Relaxed structures: P-31m CaSb2O6(11-20) on Pmc21 ScAlN2(100) [wurtzite (11-20)]

2 cells of CaSb2O6(11-20) on 3 of ScAlN2(100), with [0001] along [001]; the film is strained by −1.1% and −2.5% in the plane and +1.5% along its normal. The learned potential PET-MAD placed the film on the substrate, for up to three pairs of terminations. DFT then relaxed up to 6 Å on each side of the interface, with the rest of the substrate held and the rest of the film rigid, and the same atoms of each slab alone.

The interface (36 Al, 14 Ca, 72 N, 84 O, 28 Sb and 36 Sc atoms), relaxed in r2SCAN+rVV10:
270
Lattice="4.9339 0 0 0 17.7466 0 0 0 50.4" pbc="T T F"
Sc 2.434 1.011 6.539
Sc 4.901 4.91 6.54
Sc 2.434 6.927 6.539
Sc 4.901 10.825 6.54
Sc 2.434 12.842 6.539
Sc 4.901 16.741 6.54
N 4.542 0.983 6.674
N 2.078 4.938 6.674
N 4.542 6.899 6.674
N 2.078 10.853 6.674
N 4.542 12.814 6.674
N 2.078 16.769 6.674
Al 0.052 1.985 8.219
N 1.951 2.125 8.176
N 4.422 3.794 8.177
Al 2.521 3.933 8.218
Al 0.052 7.901 8.219
N 1.951 8.04 8.176
N 4.422 9.709 8.177
Al 2.521 9.849 8.218
Al 0.052 13.816 8.219
N 1.951 13.956 8.176
N 4.422 15.625 8.177
Al 2.521 15.764 8.218
Sc 2.454 1.039 9.879
N 4.621 1.086 9.905
N 2.154 4.832 9.905
Sc 4.924 4.878 9.881
Sc 2.454 6.955 9.879
N 4.621 7.002 9.905
N 2.154 10.748 9.905
Sc 4.924 10.793 9.881
Sc 2.454 12.87 9.879
N 4.621 12.917 9.905
N 2.154 16.663 9.905
Sc 4.924 16.709 9.881
Al 0.092 2.013 11.543
N 1.97 2.132 11.543
N 4.437 3.784 11.543
Al 2.559 3.903 11.543
Al 0.092 7.928 11.543
N 1.97 8.047 11.543
N 4.437 9.7 11.543
Al 2.559 9.818 11.543
Al 0.092 13.844 11.543
N 1.97 13.963 11.543
N 4.437 15.615 11.543
Al 2.559 15.734 11.543
Sc 2.464 1.038 13.204
N 4.626 1.085 13.204
N 2.159 4.83 13.204
Sc 4.931 4.878 13.204
Sc 2.464 6.953 13.204
N 4.626 7.001 13.204
N 2.159 10.746 13.204
Sc 4.931 10.793 13.204
Sc 2.464 12.869 13.204
N 4.626 12.917 13.204
N 2.159 16.661 13.204
Sc 4.931 16.709 13.204
Al 0.092 2.013 14.865
N 1.97 2.132 14.865
N 4.437 3.784 14.865
Al 2.559 3.903 14.865
Al 0.092 7.928 14.865
N 1.97 8.047 14.865
N 4.437 9.7 14.865
Al 2.559 9.818 14.865
Al 0.092 13.844 14.865
N 1.97 13.963 14.865
N 4.437 15.615 14.865
Al 2.559 15.734 14.865
Sc 2.464 1.038 16.525
N 4.626 1.085 16.525
N 2.159 4.83 16.525
Sc 4.931 4.878 16.525
Sc 2.464 6.953 16.525
N 4.626 7.001 16.525
N 2.159 10.746 16.525
Sc 4.931 10.793 16.525
Sc 2.464 12.869 16.525
N 4.626 12.917 16.525
N 2.159 16.661 16.525
Sc 4.931 16.709 16.525
Al 0.092 2.013 18.186
N 1.97 2.132 18.186
N 4.437 3.784 18.186
Al 2.559 3.903 18.186
Al 0.092 7.928 18.186
N 1.97 8.047 18.186
N 4.437 9.7 18.186
Al 2.559 9.818 18.186
Al 0.092 13.844 18.186
N 1.97 13.963 18.186
N 4.437 15.615 18.186
Al 2.559 15.734 18.186
Sc 2.464 1.038 19.847
N 4.626 1.085 19.847
N 2.159 4.83 19.847
Sc 4.931 4.878 19.847
Sc 2.464 6.953 19.847
N 4.626 7.001 19.847
N 2.159 10.746 19.847
Sc 4.931 10.793 19.847
Sc 2.464 12.869 19.847
N 4.626 12.917 19.847
N 2.159 16.661 19.847
Sc 4.931 16.709 19.847
Al 2.618 9.764 21.416
Al 0.064 2.081 21.46
N 1.956 2.128 21.522
Al 2.591 3.919 21.455
Al 0.128 7.942 21.512
N 2.02 7.99 21.547
N 4.511 9.722 21.545
Al 0.048 13.846 21.489
N 4.39 15.643 21.531
Al 2.5 15.727 21.48
N 4.482 3.858 21.569
N 1.935 13.946 21.573
N 2.226 10.769 22.89
N 2.199 4.837 22.994
N 1.994 16.798 23.046
N 4.465 1.233 23.119
N 4.524 12.862 23.074
Sc 2.305 1.127 23.23
N 4.619 7.111 23.195
Sc 4.739 16.789 23.196
Sc 0.057 5.046 23.259
Sc 0.064 10.799 23.274
Sc 2.347 12.78 23.272
Sc 2.428 7.017 23.373
Al 4.786 2.235 24.627
Al 2.513 10.013 24.596
Al 4.728 13.889 24.607
Al 2.314 15.791 24.585
Al 2.511 4.152 24.717
N 4.13 15.629 24.747
Al 0.087 8.078 24.837
N 1.867 8.367 24.82
N 1.661 14.068 24.843
N 1.781 2.382 24.953
O 1.54 11.371 25.149
N 4.319 4.029 25.165
O 1.657 5.59 25.262
N 4.246 9.876 25.288
O 4.37 6.931 26.039
O 4.605 1.169 26.056
O 4.38 12.915 26.089
O 1.679 16.287 26.193
Sb 0.308 11.208 26.633
Sb 0.365 5.351 26.658
Sb 1.468 14.287 26.829
Sb 1.177 2.088 26.898
Ca 3.812 16.825 26.922
Ca 2.84 8.184 27.079
O 1.675 3.894 27.361
O 1.643 12.506 27.591
O 1.401 9.829 27.655
O 1.552 6.517 27.824
O 2.226 0.951 28.024
O 4.913 14.645 28.075
O 2.496 15.076 28.328
O 4.34 5.346 28.422
O 4.26 11.02 28.405
O 4.902 2.21 28.537
O 4.854 17.122 28.831
O 4.326 8.203 28.883
Sb 0.516 9.752 29.428
Ca 3.109 12.71 29.443
Ca 3.14 3.768 29.507
Sb 0.541 6.698 29.467
Sb 0.954 15.574 29.519
Sb 0.901 0.848 29.586
O 1.646 8.236 30.11
O 1.973 17.082 30.274
O 1.649 11.058 30.424
O 1.666 5.38 30.465
O 1.897 2.16 30.631
O 1.817 14.199 30.62
O 4.598 0.929 31.149
O 4.591 15.465 31.063
O 4.436 6.552 31.175
O 4.447 9.862 31.175
O 4.478 3.775 31.472
O 4.478 12.648 31.472
Sb 0.64 2.279 32.175
Sb 0.638 5.272 32.175
Ca 3.106 8.213 32.175
Sb 0.64 11.152 32.175
Sb 0.638 14.146 32.175
Ca 3.106 17.086 32.175
O 1.734 3.776 32.876
O 1.734 12.65 32.876
O 1.725 0.954 33.168
O 1.723 6.599 33.166
O 1.725 9.827 33.168
O 1.723 15.473 33.166
O 4.486 2.162 33.848
O 4.489 5.389 33.848
O 4.486 11.035 33.848
O 4.489 14.262 33.848
O 4.478 8.212 34.138
O 4.478 17.085 34.138
Sb 0.638 0.836 34.84
Ca 3.106 3.776 34.84
Sb 0.64 6.716 34.841
Sb 0.638 9.709 34.84
Ca 3.106 12.65 34.84
Sb 0.64 15.589 34.841
O 1.734 8.213 35.542
O 1.734 17.086 35.542
O 1.723 2.163 35.832
O 1.725 5.39 35.834
O 1.723 11.036 35.832
O 1.725 14.264 35.834
O 4.489 0.952 36.514
O 4.486 6.598 36.514
O 4.489 9.825 36.514
O 4.486 15.472 36.514
O 4.478 3.775 36.803
O 4.478 12.648 36.803
Sb 0.64 2.279 37.506
Sb 0.638 5.272 37.506
Ca 3.106 8.213 37.506
Sb 0.64 11.152 37.506
Sb 0.638 14.146 37.506
Ca 3.106 17.086 37.506
O 1.734 3.776 38.207
O 1.734 12.65 38.207
O 1.725 0.954 38.499
O 1.723 6.599 38.498
O 1.725 9.827 38.499
O 1.723 15.473 38.498
O 4.473 2.154 39.166
O 4.474 5.395 39.167
O 4.473 11.028 39.166
O 4.474 14.268 39.167
O 4.451 8.212 39.487
O 4.451 17.085 39.487
Sb 0.617 0.841 40.176
Ca 3.175 3.775 40.177
Sb 0.617 6.71 40.176
Sb 0.617 9.714 40.176
Ca 3.175 12.649 40.177
Sb 0.617 15.583 40.176
O 1.717 8.212 40.869
O 1.717 17.085 40.869
O 1.764 2.191 41.079
O 1.764 5.36 41.08
O 1.764 11.065 41.079
O 1.764 14.234 41.08
O 4.499 1.038 41.865
O 4.497 6.511 41.864
O 4.499 9.912 41.865
O 4.497 15.384 41.864
O 4.562 3.774 42.381
O 4.562 12.648 42.381
Sb 0.876 2.255 42.84
Sb 0.874 5.296 42.84
Ca 2.966 8.211 42.841
Sb 0.876 11.128 42.84
Sb 0.874 14.169 42.84
Ca 2.966 17.084 42.841
O 1.839 3.776 43.634
O 1.839 12.649 43.634
O 1.641 0.897 43.837
O 1.637 6.653 43.838
O 1.641 9.771 43.837
O 1.637 15.526 43.838

The strained slab of P-31m CaSb2O6(11-20) alone (14 Ca, 84 O and 28 Sb atoms), relaxed in r2SCAN+rVV10:
126
Lattice="4.9339 0 0 0 17.7466 0 0 0 32" pbc="T T F"
O 4.615 0.898 7.024
O 4.616 6.649 7.023
O 4.615 9.771 7.024
O 4.615 15.522 7.023
O 4.378 3.773 7.263
O 4.378 12.646 7.263
Sb 0.433 2.258 8.016
Sb 0.433 5.289 8.015
Ca 3.275 8.21 8.001
Sb 0.433 11.131 8.016
Sb 0.433 14.162 8.015
Ca 3.274 17.083 8.001
O 1.691 3.773 8.447
O 1.691 12.646 8.447
O 1.758 1.054 8.984
O 1.757 6.493 8.984
O 1.758 9.927 8.984
O 1.756 15.367 8.983
O 4.488 2.188 9.774
O 4.487 5.359 9.773
O 4.488 11.062 9.774
O 4.487 14.232 9.773
O 4.551 8.21 9.96
O 4.551 17.084 9.96
Sb 0.706 0.838 10.668
Ca 3.056 3.774 10.657
Sb 0.706 6.709 10.668
Sb 0.706 9.711 10.668
Ca 3.056 12.647 10.657
Sb 0.706 15.582 10.668
O 1.813 8.21 11.334
O 1.813 17.083 11.334
O 1.761 2.156 11.688
O 1.76 5.39 11.687
O 1.761 11.029 11.688
O 1.759 14.263 11.687
O 4.535 0.927 12.337
O 4.534 6.62 12.336
O 4.536 9.8 12.337
O 4.534 15.493 12.336
O 4.478 3.773 12.635
O 4.478 12.646 12.635
Sb 0.639 2.277 13.338
Sb 0.637 5.27 13.337
Ca 3.105 8.211 13.337
Sb 0.639 11.15 13.338
Sb 0.637 14.144 13.337
Ca 3.105 17.084 13.337
O 1.734 3.774 14.039
O 1.734 12.647 14.039
O 1.725 0.952 14.331
O 1.723 6.597 14.329
O 1.725 9.825 14.331
O 1.723 15.47 14.329
O 4.486 2.16 15.011
O 4.488 5.387 15.011
O 4.486 11.033 15.011
O 4.488 14.26 15.011
O 4.478 8.21 15.3
O 4.478 17.083 15.3
Sb 0.637 0.834 16.003
Ca 3.105 3.774 16.003
Sb 0.639 6.714 16.003
Sb 0.637 9.707 16.003
Ca 3.105 12.647 16.003
Sb 0.639 15.587 16.003
O 1.734 8.211 16.704
O 1.734 17.084 16.704
O 1.723 2.16 16.995
O 1.725 5.388 16.997
O 1.723 11.034 16.995
O 1.725 14.261 16.997
O 4.488 0.95 17.677
O 4.486 6.596 17.676
O 4.488 9.823 17.677
O 4.486 15.47 17.676
O 4.478 3.773 17.966
O 4.478 12.646 17.966
Sb 0.639 2.277 18.669
Sb 0.637 5.27 18.669
Ca 3.105 8.211 18.668
Sb 0.639 11.15 18.669
Sb 0.637 14.144 18.669
Ca 3.105 17.084 18.668
O 1.734 3.774 19.37
O 1.734 12.647 19.37
O 1.725 0.952 19.662
O 1.723 6.597 19.66
O 1.725 9.825 19.662
O 1.723 15.47 19.66
O 4.472 2.152 20.328
O 4.474 5.393 20.329
O 4.472 11.026 20.328
O 4.474 14.266 20.329
O 4.451 8.21 20.65
O 4.451 17.083 20.65
Sb 0.616 0.839 21.339
Ca 3.175 3.773 21.34
Sb 0.617 6.708 21.339
Sb 0.616 9.712 21.339
Ca 3.175 12.647 21.34
Sb 0.617 15.581 21.339
O 1.717 8.21 22.032
O 1.717 17.083 22.032
O 1.763 2.189 22.241
O 1.764 5.358 22.243
O 1.763 11.062 22.241
O 1.764 14.232 22.243
O 4.498 1.036 23.028
O 4.496 6.509 23.027
O 4.498 9.91 23.028
O 4.496 15.382 23.027
O 4.562 3.772 23.543
O 4.562 12.645 23.543
Sb 0.876 2.253 24.002
Sb 0.874 5.294 24.003
Ca 2.965 8.209 24.003
Sb 0.876 11.126 24.002
Sb 0.874 14.167 24.003
Ca 2.965 17.082 24.003
O 1.838 3.774 24.797
O 1.838 12.647 24.797
O 1.641 0.895 25
O 1.637 6.651 25.001
O 1.641 9.768 25
O 1.637 15.524 25.001
